Relaxed structures from a DFT study of these cases:
- an O vacancy with added N near the interface of amorphous HfO2 on monolayer WSe2
- an O vacancy near the interface of amorphous HfO2 on monolayer WSe2

They can include metastable forms and reference structures, such as a clean host or a free molecule. Learned potentials proposed many of the starting structures, and made any amorphous part.

A periodic cell (H8Hf50NO103Se32W16, net moment 1 μB), relaxed in r2SCAN+rVV10:
210
Lattice="13.1978 0 0 0 11.4296 0 0 0 20.1295" pbc="T T T"
Se 6.957 3.504 1.535
Se 8.627 6.394 1.532
Se 1.993 0.642 1.62
Se 5.296 0.675 1.603
Se 8.64 0.654 1.554
Se 11.931 0.657 1.595
Se 0.361 3.505 1.584
Se 3.627 3.479 1.601
Se 10.3 3.501 1.555
Se 1.996 6.38 1.596
Se 5.267 6.373 1.555
Se 11.935 6.366 1.573
Se 0.364 9.231 1.594
Se 10.292 9.243 1.572
Se 3.625 9.271 1.611
Se 6.987 9.259 1.563
W 5.315 2.587 3.247
W 8.63 2.566 3.205
W 3.635 5.404 3.234
W 6.967 5.424 3.178
W 10.273 5.414 3.208
W 5.307 8.303 3.204
W 8.629 8.292 3.217
W 11.916 8.266 3.249
W 10.274 11.14 3.249
W 6.987 11.156 3.233
W 1.989 2.547 3.275
W 11.912 2.56 3.258
W 0.35 5.412 3.253
W 2.008 8.283 3.269
W 0.357 11.124 3.287
W 3.656 11.145 3.288
Se 5.314 6.378 4.826
Se 8.609 6.368 4.849
Se 5.351 0.691 4.928
Se 8.625 0.68 4.903
Se 11.902 0.662 4.939
Se 0.342 3.522 4.934
Se 3.64 3.514 4.912
Se 7.002 3.543 4.855
Se 10.248 3.528 4.895
Se 1.994 6.364 4.908
Se 11.893 6.36 4.916
Se 0.353 9.211 4.943
Se 3.681 9.22 4.928
Se 6.968 9.234 4.88
Se 10.262 9.227 4.912
Se 2.003 0.649 4.96
H 5.796 6.7 7.044
O 5.389 3.46 7.234
H 2.785 5.691 7.22
H 8.5 7.027 7.313
H 0.374 0.381 7.534
O 3.519 6.099 7.7
O 0.139 10.882 7.706
O 0.973 2.109 7.755
O 11.053 2.51 7.805
O 6.121 6.331 7.88
Hf 5.912 1.739 8.04
O 8.409 7.718 7.985
O 3.999 0.942 8.246
O 2.831 9.393 8.186
N 8.021 1.438 8.365
O 13.141 5.087 8.46
O 1.051 7.694 8.546
Hf 12.735 3.214 8.605
Hf 4.992 4.722 8.712
O 11.948 8.658 8.911
O 6.042 11.141 8.899
O 10.697 6.404 9.021
Hf 2.403 1.893 9.082
O 3.178 3.801 9.138
Hf 2.996 7.532 9.127
Hf 0.664 9.674 9.108
Hf 9.982 2.011 9.322
Hf 10.018 8.272 9.303
O 5.014 8.529 9.339
Hf 4.089 10.481 9.273
Hf 6.844 7.479 9.471
O 8.8 3.726 9.585
Hf 12.746 6.714 9.557
O 5.829 2.899 9.663
O 9.887 11.188 9.712
O 8.113 9.194 9.841
O 2.098 11.402 9.798
Hf 7.818 11.234 9.866
O 0.856 2.929 10.231
O 6.503 5.473 10.163
O 4.084 6.043 10.215
O 11.769 1.327 10.293
O 11.345 3.66 10.307
Hf 9.94 5.183 10.581
O 1.645 6.253 10.602
O 2.261 9.044 10.623
O 8.798 7.024 10.71
O 13.064 10.572 10.932
O 8.386 1.455 11.05
Hf 7.313 3.324 10.992
Hf 2.37 4.372 10.998
O 3.193 2.111 11.113
O 13.125 8.025 11.201
O 10.493 8.968 11.218
O 4.287 10.77 11.342
O 11.572 6.074 11.397
Hf 11.17 11.096 11.352
O 6.395 7.837 11.573
O 7.062 10.498 11.674
Hf 12.643 2.646 11.804
Hf 1.708 10.999 11.831
Hf 5.239 6.06 11.889
O 8.865 4.338 12.097
Hf 1.721 7.743 12.137
Hf 8.446 8.74 12.059
O 6.293 1.902 12.268
Hf 4.39 1.289 12.422
O 0.882 4.242 12.381
O 3.765 4.678 12.388
O 3.823 7.803 12.447
O 6.344 4.436 12.498
Hf 5.273 9.366 12.588
O 0.769 1.248 12.653
O 11.264 1.232 12.75
Hf 11.694 7.655 12.66
O 9.368 10.665 12.869
Hf 7.636 0.514 13.117
O 1.366 9.499 13.168
O 11.785 3.707 13.339
O 2.955 0.162 13.359
O 9.733 8.046 13.502
O 0.439 7.099 13.611
O 5.604 11.295 13.611
O 7.141 8.934 13.695
O 11.902 9.531 13.666
O 8.559 2.244 13.774
Hf 7.849 4.219 13.913
O 3.692 2.475 13.987
Hf 0.037 5.047 14.132
O 7.977 6.22 14.084
O 5.227 6.3 14.056
Hf 10.533 2.398 14.248
O 11.439 6.191 14.153
Hf 4.271 4.359 14.433
Hf 1.876 1.529 14.464
O 2.667 5.599 14.592
O 4.79 8.997 14.615
O 0.693 3.128 14.838
Hf 10.221 10.034 14.783
O 6.237 3.871 15.061
O 9.602 4.255 15.131
Hf 6.633 7.53 15.075
Hf 0.331 9.4 15.059
O 7.703 11.34 15.1
Hf 9.747 6.489 15.152
O 10.213 0.654 15.3
Hf 3.489 7.291 15.261
O 1.214 11.24 15.444
Hf 5.625 10.728 15.549
O 2.055 8.597 15.785
O 10.162 8.346 15.935
O 11.923 10.309 16.03
O 11.506 2.595 16.099
O 13.15 5.187 16.156
O 7.945 6.84 16.431
O 5.188 7.101 16.403
O 2.289 2.077 16.479
O 4.22 3.984 16.529
O 6.067 1.132 16.623
O 6.674 9.34 16.581
O 12.886 8.015 16.828
O 4.009 11.066 16.802
Hf 8.307 0.773 16.924
O 8.13 2.856 16.861
Hf 0.242 3.218 16.899
Hf 11.399 0.577 17.139
Hf 6.196 3.389 17.059
O 10.2 5.834 17.09
O 2.946 6.583 17.082
O 9.606 10.597 17.157
Hf 10.093 3.722 17.256
Hf 1.944 0.145 17.409
O 0.084 1.187 17.602
Hf 1.68 8.007 17.838
Hf 10.806 8.906 17.791
Hf 12.371 6.122 17.904
O 9.963 1.683 17.991
O 6.45 5.133 18.036
Hf 3.213 3.113 18.088
O 11.898 4.096 18.167
Hf 4.737 6.474 18.227
Hf 8.168 6.426 18.314
O 1.386 9.952 18.321
Hf 5.084 0.497 18.409
O 1.419 3.769 18.373
O 7.31 0.052 18.526
Hf 7.087 9.427 18.535
O 8.87 8.365 18.594
O 5.233 2.572 18.65
O 11.73 10.548 18.708
O 3.117 1.123 18.787
O 9.002 4.567 18.921
O 0.799 6.614 18.884
O 11.273 7.41 18.935
O 6.46 7.493 18.9
O 3.605 8.083 18.929
H 12.671 10.428 18.936
O 3.629 4.968 19.143
H 2.707 5.284 19.238
H 4.11 8.915 19.151
O 5.265 10.086 19.153
H 8.473 3.978 19.475

A periodic cell (H8Hf50NO103Se32W16, charge +1), relaxed in r2SCAN+rVV10:
210
Lattice="13.1978 0 0 0 11.4296 0 0 0 20.1295" pbc="T T T"
Se 6.932 3.487 1.523
Se 10.274 3.483 1.546
Se 5.241 6.357 1.544
Se 8.601 6.378 1.523
Se 1.962 0.622 1.61
Se 8.614 0.634 1.551
Se 11.9 0.637 1.591
Se 5.269 0.657 1.591
Se 0.33 3.486 1.573
Se 3.595 3.46 1.588
Se 11.906 6.35 1.567
Se 1.966 6.362 1.589
Se 0.334 9.213 1.588
Se 6.962 9.241 1.558
Se 10.265 9.227 1.57
Se 3.595 9.254 1.602
W 8.604 2.549 3.194
W 5.286 2.57 3.232
W 0.32 5.392 3.244
W 3.607 5.386 3.22
W 6.941 5.407 3.167
W 10.245 5.397 3.2
W 11.888 8.248 3.245
W 5.279 8.287 3.195
W 8.602 8.274 3.212
W 6.957 11.139 3.227
W 10.245 11.123 3.249
W 1.958 2.527 3.263
W 11.884 2.541 3.251
W 1.979 8.266 3.261
W 0.328 11.105 3.28
W 3.627 11.128 3.278
Se 6.977 3.523 4.838
Se 8.58 6.348 4.84
Se 5.285 6.36 4.811
Se 1.976 0.632 4.949
Se 11.875 0.645 4.934
Se 5.32 0.679 4.919
Se 8.591 0.667 4.9
Se 0.314 3.503 4.926
Se 3.608 3.495 4.894
Se 10.22 3.51 4.886
Se 1.964 6.344 4.893
Se 11.864 6.341 4.909
Se 0.326 9.193 4.937
Se 3.653 9.204 4.918
Se 6.939 9.216 4.873
Se 10.233 9.207 4.909
H 5.78 6.717 6.996
O 5.361 3.472 7.189
H 2.711 5.786 7.177
H 8.533 6.862 7.34
H 0.357 0.383 7.533
O 3.464 6.143 7.669
O 0.118 10.889 7.728
O 0.969 2.096 7.761
O 11.034 2.521 7.834
O 6.074 6.346 7.843
O 8.45 7.567 7.998
Hf 5.871 1.803 8.057
O 2.82 9.425 8.181
O 4.013 0.996 8.279
O 13.189 5.071 8.498
Hf 12.752 3.204 8.611
Hf 4.894 4.756 8.641
O 1.06 7.711 8.551
N 8.005 1.526 8.654
O 6.037 11.097 8.694
O 11.95 8.644 8.925
Hf 2.395 1.917 9.096
O 3.096 3.855 9.093
O 10.761 6.341 9.068
Hf 2.998 7.566 9.121
Hf 0.661 9.687 9.12
Hf 4.099 10.497 9.236
Hf 10.052 8.169 9.305
O 5.031 8.547 9.3
Hf 10.025 2.107 9.396
Hf 6.825 7.462 9.427
O 5.669 2.998 9.642
O 8.852 3.93 9.566
Hf 12.805 6.701 9.587
Hf 7.749 11.075 9.727
O 8.146 9.111 9.759
O 2.131 11.425 9.81
O 9.801 11.342 9.934
O 6.491 5.485 10.124
O 7.919 1.673 10.218
O 0.865 2.924 10.243
O 4.096 6.081 10.184
O 11.815 1.338 10.3
O 11.358 3.652 10.346
O 1.657 6.275 10.615
O 2.294 9.067 10.627
Hf 10.001 5.201 10.676
Hf 7.226 3.59 10.845
O 8.852 6.999 10.78
O 13.093 10.589 10.93
Hf 2.366 4.379 11.001
O 3.246 2.179 11.11
O 13.153 8.066 11.214
O 10.496 8.988 11.21
O 4.409 10.811 11.288
O 11.678 6.079 11.43
Hf 11.203 11.098 11.399
O 6.412 7.866 11.537
O 7.177 10.557 11.626
Hf 12.673 2.642 11.825
Hf 1.731 11.02 11.829
Hf 5.2 6.12 11.897
O 8.854 4.247 12.089
Hf 1.731 7.767 12.145
Hf 8.486 8.736 12.058
O 6.458 1.911 12.219
Hf 4.491 1.34 12.377
O 0.893 4.25 12.38
O 3.75 4.734 12.388
O 3.856 7.836 12.423
O 6.326 4.511 12.484
Hf 5.29 9.385 12.58
O 0.795 1.25 12.668
Hf 11.72 7.674 12.683
O 11.275 1.241 12.751
O 9.383 10.676 12.931
Hf 7.648 0.447 13.24
O 1.408 9.525 13.176
O 3.029 0.201 13.297
O 11.808 3.708 13.355
O 9.741 8.042 13.507
O 0.449 7.139 13.633
O 5.631 11.307 13.617
O 8.607 2.173 13.735
O 7.148 8.951 13.669
O 11.922 9.557 13.654
Hf 7.842 4.159 13.883
O 3.76 2.493 13.956
Hf 0.062 5.061 14.138
O 7.973 6.173 14.086
O 5.217 6.317 14.059
O 11.45 6.191 14.152
Hf 10.559 2.399 14.273
Hf 4.274 4.38 14.439
Hf 1.938 1.54 14.455
O 2.653 5.62 14.587
O 4.794 9.009 14.604
O 0.737 3.132 14.829
Hf 10.255 10.034 14.821
O 6.234 3.82 15.033
O 9.593 4.218 15.107
Hf 9.746 6.464 15.15
Hf 6.643 7.531 15.068
Hf 0.365 9.414 15.056
O 7.697 11.312 15.169
O 10.235 0.651 15.316
Hf 3.49 7.297 15.28
O 1.267 11.252 15.425
Hf 5.6 10.718 15.582
O 2.072 8.614 15.803
O 10.211 8.322 15.938
O 11.97 10.321 16.026
O 11.524 2.59 16.113
O 13.157 5.181 16.153
O 7.962 6.877 16.42
O 5.203 7.103 16.398
O 2.328 2.08 16.47
O 4.235 4.012 16.528
O 6.652 9.339 16.601
O 6.07 1.119 16.655
O 4.01 11.058 16.825
O 8.142 2.836 16.864
Hf 0.262 3.214 16.889
O 12.904 8.012 16.851
Hf 8.322 0.76 16.984
Hf 6.207 3.38 17.05
O 10.185 5.803 17.076
O 2.952 6.584 17.086
O 9.638 10.581 17.144
Hf 11.421 0.568 17.153
Hf 10.103 3.708 17.275
Hf 1.959 0.15 17.413
O 0.108 1.187 17.595
Hf 10.816 8.886 17.807
Hf 12.393 6.112 17.913
Hf 1.687 8.012 17.855
O 9.979 1.667 18.013
O 6.476 5.133 18.002
Hf 3.228 3.124 18.09
O 11.911 4.09 18.167
Hf 4.752 6.465 18.224
Hf 8.188 6.422 18.305
O 1.398 9.958 18.327
Hf 5.089 0.504 18.443
O 1.431 3.775 18.36
O 7.327 0.036 18.566
O 5.245 2.587 18.65
O 8.872 8.367 18.592
Hf 7.073 9.408 18.562
O 11.754 10.529 18.707
O 3.126 1.136 18.792
O 9.01 4.559 18.925
O 0.81 6.611 18.897
O 11.25 7.365 18.929
O 6.47 7.473 18.905
O 3.622 8.075 18.925
H 12.697 10.409 18.934
O 3.641 4.97 19.146
H 4.119 8.908 19.158
O 5.257 10.084 19.162
H 2.723 5.292 19.257
H 8.486 3.982 19.497

A periodic cell (H8Hf50NO103Se32W16, net moment 1 μB), relaxed in r2SCAN+rVV10:
210
Lattice="13.1978 0 0 0 11.4296 0 0 0 20.1295" pbc="T T T"
Se 8.663 0.656 1.545
Se 6.984 3.505 1.536
Se 8.65 6.396 1.535
Se 2.026 0.649 1.622
Se 5.324 0.675 1.614
Se 11.962 0.656 1.597
Se 0.39 3.509 1.586
Se 3.66 3.478 1.605
Se 10.328 3.506 1.557
Se 2.03 6.385 1.594
Se 5.294 6.373 1.566
Se 11.964 6.365 1.571
Se 0.39 9.236 1.597
Se 10.318 9.243 1.576
Se 3.655 9.267 1.61
Se 7.015 9.258 1.563
W 8.657 2.563 3.204
W 3.656 5.393 3.241
W 6.996 5.418 3.185
W 10.294 5.427 3.209
W 5.341 8.313 3.208
W 8.655 8.29 3.222
W 7.019 11.152 3.235
W 10.291 11.152 3.246
W 2.012 2.554 3.281
W 5.35 2.596 3.257
W 11.944 2.555 3.261
W 0.394 5.422 3.254
W 2.026 8.286 3.274
W 11.946 8.257 3.25
W 0.399 11.132 3.293
W 3.679 11.134 3.292
Se 5.338 6.378 4.824
Se 5.377 0.685 4.925
Se 8.653 0.684 4.907
Se 11.929 0.662 4.943
Se 0.37 3.527 4.94
Se 3.677 3.512 4.929
Se 7.033 3.544 4.872
Se 10.276 3.532 4.891
Se 2.025 6.371 4.92
Se 8.634 6.369 4.858
Se 11.923 6.358 4.92
Se 0.377 9.215 4.95
Se 3.707 9.217 4.936
Se 7 9.238 4.891
Se 10.291 9.232 4.91
Se 2.035 0.655 4.971
H 5.692 6.732 7.063
O 5.444 3.414 7.244
H 2.682 5.541 7.425
H 8.52 6.919 7.378
H 0.335 0.339 7.59
O 3.471 6.04 7.682
O 0.103 10.83 7.712
O 0.902 2.078 7.769
O 10.996 2.596 7.763
O 6.064 6.336 7.861
O 8.408 7.656 7.992
Hf 5.955 1.683 8.117
O 2.828 9.348 8.144
O 3.952 0.907 8.227
N 7.953 1.285 8.336
O 13.165 5.069 8.409
O 1.031 7.673 8.548
Hf 12.675 3.212 8.651
Hf 4.996 4.684 8.701
O 11.928 8.616 8.909
O 10.686 6.368 9.014
O 5.937 11.13 9.04
Hf 2.377 1.88 9.06
Hf 9.798 1.929 9.132
O 3.163 3.778 9.109
Hf 2.985 7.508 9.11
Hf 0.614 9.633 9.148
Hf 10.002 8.245 9.33
O 4.976 8.484 9.347
Hf 4.004 10.469 9.295
Hf 6.814 7.473 9.466
O 8.861 3.704 9.607
Hf 12.738 6.665 9.557
O 5.807 2.928 9.708
O 9.883 11.126 9.656
O 8.088 9.157 9.821
Hf 7.801 11.206 9.813
O 2.053 11.39 9.797
O 6.498 5.496 10.135
O 11.641 1.436 10.248
O 0.871 2.912 10.245
O 4.043 5.975 10.225
O 11.528 3.853 10.375
Hf 9.97 5.174 10.606
O 1.619 6.244 10.608
O 2.277 9.043 10.585
O 8.821 7.017 10.746
O 13.014 10.639 10.931
Hf 7.347 3.258 10.984
Hf 2.378 4.365 10.987
O 8.413 1.385 11.079
O 3.188 2.069 11.102
O 13.139 8.078 11.166
O 10.483 8.996 11.227
Hf 11.112 11.172 11.305
O 11.555 6.172 11.41
O 4.246 10.75 11.375
O 6.386 7.816 11.576
O 7.067 10.456 11.686
Hf 12.621 2.706 11.798
Hf 1.674 11.058 11.84
Hf 5.242 6.03 11.869
O 8.897 4.292 12.107
Hf 1.723 7.767 12.115
Hf 8.444 8.737 12.057
O 6.3 1.88 12.259
Hf 4.39 1.277 12.419
O 0.892 4.268 12.388
O 3.778 4.638 12.394
O 3.812 7.788 12.444
O 6.38 4.422 12.461
Hf 5.273 9.357 12.571
O 0.763 1.283 12.68
O 11.264 1.279 12.74
Hf 11.707 7.717 12.657
O 9.384 10.68 12.877
Hf 7.648 0.499 13.093
O 1.357 9.532 13.151
O 2.943 0.178 13.373
O 11.803 3.739 13.376
O 9.743 8.078 13.523
O 0.458 7.135 13.606
O 5.61 11.287 13.606
O 7.145 8.923 13.703
O 11.911 9.564 13.697
O 8.554 2.236 13.803
Hf 7.855 4.216 13.897
O 3.704 2.469 13.999
O 5.229 6.281 14.037
Hf 0.062 5.079 14.139
O 7.995 6.22 14.061
Hf 10.536 2.41 14.247
O 11.464 6.233 14.161
Hf 4.258 4.359 14.432
Hf 1.879 1.548 14.467
O 2.656 5.601 14.591
O 4.787 8.989 14.606
Hf 10.219 10.041 14.785
O 0.724 3.168 14.863
O 6.233 3.875 15.049
Hf 6.633 7.508 15.045
O 9.612 4.268 15.137
Hf 9.762 6.503 15.138
Hf 0.339 9.425 15.054
O 7.722 11.315 15.099
Hf 3.483 7.298 15.243
O 10.221 0.666 15.317
Hf 5.639 10.718 15.53
O 1.215 11.255 15.455
O 2.053 8.603 15.787
O 10.161 8.354 15.949
O 11.522 2.605 16.106
O 11.926 10.308 16.061
O 13.156 5.21 16.177
O 7.945 6.836 16.411
O 5.185 7.09 16.381
O 2.301 2.08 16.495
O 4.224 3.997 16.541
O 6.079 1.137 16.602
O 6.671 9.324 16.573
O 4.024 11.062 16.8
Hf 8.322 0.779 16.901
O 8.14 2.865 16.865
Hf 0.251 3.237 16.907
O 12.886 8.024 16.858
Hf 6.201 3.384 17.04
Hf 11.41 0.589 17.148
O 10.199 5.851 17.103
O 2.946 6.591 17.078
Hf 10.103 3.731 17.25
O 9.614 10.605 17.184
Hf 1.952 0.15 17.412
O 0.097 1.197 17.617
Hf 1.684 8.011 17.839
Hf 10.83 8.919 17.787
Hf 12.372 6.136 17.919
O 9.973 1.697 17.997
O 6.46 5.126 18.03
Hf 3.224 3.109 18.09
O 11.903 4.11 18.182
Hf 4.747 6.467 18.203
Hf 8.181 6.425 18.284
O 1.404 9.956 18.34
Hf 5.1 0.49 18.386
O 1.433 3.767 18.394
O 7.315 0.05 18.505
Hf 7.103 9.422 18.506
O 5.247 2.564 18.646
O 8.877 8.359 18.598
O 11.745 10.561 18.732
O 3.134 1.117 18.797
O 9.008 4.57 18.93
O 0.808 6.622 18.905
O 6.465 7.49 18.89
O 3.622 8.076 18.936
H 12.694 10.436 18.925
O 11.284 7.43 18.962
H 4.133 8.907 19.144
O 3.639 4.973 19.154
H 2.713 5.286 19.217
O 5.289 10.092 19.175
H 8.435 3.969 19.424

A periodic cell (H8Hf50NO103Se32W16, charge +1, net moment 2 μB), relaxed in r2SCAN+rVV10:
210
Lattice="13.1978 0 0 0 11.4296 0 0 0 20.1295" pbc="T T T"
Se 6.963 3.493 1.537
Se 8.628 6.385 1.537
Se 2.003 0.635 1.616
Se 8.64 0.644 1.55
Se 11.936 0.642 1.597
Se 5.301 0.663 1.615
Se 0.364 3.496 1.583
Se 3.636 3.468 1.601
Se 10.304 3.493 1.56
Se 2.007 6.373 1.593
Se 5.273 6.362 1.566
Se 11.939 6.352 1.571
Se 0.368 9.222 1.596
Se 6.992 9.246 1.567
Se 10.295 9.232 1.577
Se 3.633 9.256 1.609
W 8.635 2.551 3.209
W 3.634 5.383 3.24
W 6.974 5.407 3.187
W 10.27 5.412 3.213
W 5.316 8.3 3.21
W 8.633 8.279 3.225
W 6.997 11.14 3.239
W 1.989 2.539 3.276
W 11.92 2.542 3.261
W 5.324 2.586 3.254
W 0.369 5.409 3.252
W 11.922 8.246 3.251
W 2.006 8.273 3.273
W 0.376 11.119 3.29
W 3.654 11.124 3.291
W 10.267 11.136 3.251
Se 5.315 6.365 4.828
Se 11.908 0.648 4.943
Se 5.353 0.677 4.925
Se 8.628 0.671 4.914
Se 0.347 3.514 4.935
Se 3.647 3.5 4.923
Se 7.01 3.531 4.869
Se 10.255 3.518 4.897
Se 11.901 6.346 4.92
Se 2.001 6.358 4.918
Se 8.611 6.357 4.862
Se 0.355 9.203 4.947
Se 3.683 9.206 4.937
Se 6.975 9.224 4.893
Se 10.27 9.218 4.914
Se 2.011 0.644 4.968
H 5.74 6.755 7.067
O 5.401 3.47 7.23
H 2.726 5.629 7.347
H 8.51 6.997 7.345
H 0.379 0.387 7.545
O 0.972 2.119 7.748
O 3.501 6.093 7.694
O 0.149 10.88 7.682
O 11.06 2.511 7.8
O 6.096 6.36 7.875
O 8.413 7.714 7.986
Hf 5.91 1.755 8.068
O 3.998 0.952 8.237
O 2.842 9.398 8.174
N 8.021 1.449 8.363
O 13.146 5.098 8.441
O 1.054 7.704 8.542
Hf 12.736 3.226 8.61
Hf 4.992 4.737 8.714
O 11.95 8.665 8.907
O 6.045 11.154 8.9
O 10.7 6.409 9.017
Hf 2.403 1.902 9.082
O 3.178 3.811 9.13
Hf 2.999 7.544 9.131
Hf 0.662 9.681 9.107
Hf 9.99 2.015 9.324
Hf 10.02 8.277 9.309
O 5.013 8.539 9.341
Hf 4.089 10.49 9.27
Hf 6.845 7.49 9.476
O 8.804 3.729 9.581
Hf 12.75 6.721 9.555
O 5.821 2.919 9.674
O 9.89 11.198 9.713
O 8.116 9.202 9.837
O 2.097 11.408 9.788
Hf 7.822 11.242 9.871
O 0.859 2.94 10.229
O 6.507 5.487 10.152
O 4.083 6.046 10.216
O 11.771 1.336 10.299
O 11.35 3.67 10.302
Hf 9.943 5.19 10.58
O 1.646 6.26 10.598
O 2.265 9.049 10.613
O 8.803 7.032 10.714
O 13.07 10.581 10.928
Hf 7.323 3.329 10.996
Hf 2.374 4.38 11
O 8.394 1.461 11.055
O 3.193 2.115 11.108
O 13.127 8.033 11.197
O 10.497 8.976 11.219
O 4.282 10.779 11.339
O 11.575 6.082 11.394
Hf 11.175 11.103 11.357
O 6.397 7.845 11.572
O 7.066 10.506 11.672
Hf 12.648 2.655 11.809
Hf 1.716 11.013 11.826
Hf 5.242 6.066 11.889
O 8.873 4.339 12.096
Hf 1.722 7.752 12.134
Hf 8.45 8.747 12.062
O 6.298 1.911 12.267
Hf 4.394 1.301 12.422
O 0.888 4.252 12.384
O 3.771 4.681 12.39
O 3.824 7.809 12.441
O 6.356 4.448 12.493
Hf 5.272 9.373 12.583
O 0.775 1.259 12.654
Hf 11.697 7.662 12.66
O 11.271 1.237 12.757
O 9.371 10.671 12.871
Hf 7.642 0.522 13.117
O 1.372 9.512 13.163
O 11.794 3.713 13.348
O 2.959 0.173 13.359
O 9.738 8.054 13.506
O 0.443 7.114 13.614
O 5.607 11.304 13.605
O 7.14 8.941 13.693
O 11.905 9.542 13.659
O 8.564 2.25 13.78
Hf 7.854 4.225 13.913
O 3.695 2.483 13.989
Hf 0.046 5.056 14.139
O 7.983 6.227 14.08
O 5.226 6.305 14.053
O 11.446 6.199 14.154
Hf 10.539 2.403 14.253
Hf 4.269 4.368 14.436
Hf 1.88 1.537 14.465
O 2.665 5.608 14.593
O 4.786 9.005 14.61
O 0.702 3.139 14.848
Hf 10.227 10.039 14.782
Hf 0.337 9.413 15.048
O 6.238 3.877 15.059
O 9.607 4.262 15.138
Hf 6.632 7.533 15.065
O 7.706 11.341 15.1
Hf 9.752 6.495 15.151
O 10.208 0.66 15.313
Hf 3.485 7.301 15.26
O 1.221 11.246 15.445
Hf 5.628 10.734 15.54
O 2.047 8.601 15.793
O 10.167 8.351 15.937
O 11.93 10.316 16.027
O 11.512 2.599 16.106
O 13.152 5.195 16.168
O 7.945 6.849 16.424
O 5.188 7.107 16.398
O 2.297 2.078 16.485
O 4.224 3.996 16.535
O 6.071 1.138 16.619
O 6.672 9.341 16.573
O 4.017 11.063 16.805
Hf 8.318 0.776 16.919
O 8.136 2.86 16.869
Hf 0.246 3.225 16.906
O 12.876 8.02 16.854
Hf 11.405 0.579 17.145
Hf 6.199 3.386 17.053
O 10.196 5.843 17.102
O 2.946 6.59 17.086
O 9.615 10.597 17.173
Hf 10.098 3.725 17.259
Hf 1.948 0.146 17.41
O 0.092 1.19 17.608
Hf 1.678 8.011 17.846
Hf 10.818 8.905 17.791
Hf 12.371 6.128 17.917
O 9.971 1.687 17.999
O 6.456 5.131 18.035
Hf 3.219 3.111 18.086
O 11.9 4.102 18.178
Hf 4.742 6.471 18.217
Hf 8.175 6.425 18.299
O 1.393 9.956 18.339
Hf 5.09 0.494 18.4
O 1.426 3.765 18.386
O 7.313 0.049 18.52
Hf 7.093 9.423 18.515
O 8.872 8.362 18.602
O 5.238 2.569 18.653
O 11.751 10.544 18.712
O 3.124 1.121 18.794
O 9.004 4.567 18.933
O 0.802 6.618 18.903
O 6.462 7.492 18.902
O 3.612 8.078 18.943
H 12.701 10.417 18.903
O 11.274 7.414 18.959
H 4.123 8.91 19.149
O 3.632 4.97 19.153
H 2.707 5.285 19.219
O 5.279 10.09 19.174
H 8.439 3.968 19.439
